Crystal record: Sc4Ni2GaGe4 (C2/m)

The starting structure is a guess, made by putting other elements into another crystal's structure, and relaxing or resizing it with learned potentials.

How was it computed?
We optimised the atoms and lattice with plane-wave PBEsol, keeping the symmetry. We then ran the hybrid HSE06 on the result. For comparison we relaxed it with the machine-learned potential SevenNet-0.

Computing times, on virtual CPUs of a shared AMD EPYC server
Method | k-points | One run
PBEsol | 9×5×9 | 1.9 min on 1 CPU
r2SCAN | 9×5×9 | 1.9 min on 1 CPU
HSE06 | 9×5×9 | 72 s on 16 CPUs
HSE12s | 9×5×9 | 75 s on 16 CPUs
SevenNet-0 | n/a | under 1 s on 1 CPU
One run is the wall time to compute the 11-atom cell from scratch, at fixed geometry with those k-points, plus any analysis of its bands, orbitals and charges, which differs between methods.

The properties listed below are for a state with no moment on Ni. HSE06 tends to make a metal's bands too wide and its moments too large, so a GGA is often nearer to measurement. The density of states is a broadened average over interpolated bands, and can be 20% or more from the value at the Fermi level itself.

Where are the atoms?
data_Sc4Ni2GaGe4
_symmetry_space_group_name_H-M 'C2/m'
_symmetry_Int_Tables_number 12
_cell_length_a 14.419
_cell_length_b 3.971
_cell_length_c 6.594
_cell_angle_alpha 90
_cell_angle_beta 107.75
_cell_angle_gamma 90
loop_
_atom_site_label
_atom_site_fract_x
_atom_site_fract_y
_atom_site_fract_z
Sc1 0.3453 0 0.0657
Sc2 0.5847 0 0.3786
Ni1 0.2229 0 0.6215
Ga1 0 0 0
Ge1 0.0679 0 0.6663
Ge2 0.1935 0 0.2426

What does the calculation predict?
Property | Method and value
Formation energy (eV/atom) | PBEsol gives −0.832, SevenNet-0 gives −0.812
Volume per atom (Å³) | PBEsol gives 16.35, SevenNet-0 gives 16.97
Bulk modulus (GPa) | PBEsol gives 113, SevenNet-0 gives 108
Density of states within 0.4 eV of E_F (states/eV per atom) | PBEsol gives 0.47, HSE06 gives 0.30
Shear modulus (GPa) | PBEsol gives 65, SevenNet-0 gives 34
Debye temperature from elasticity (K) | PBEsol gives 427, SevenNet-0 gives 314

It has no band gap in PBEsol, and the states at the Fermi level are mainly Sc d and Ni d. It has none in HSE06 or HSE12s either.

What is known of its stability?
At 0 K, PBEsol finds no imaginary vibration at the zone centre.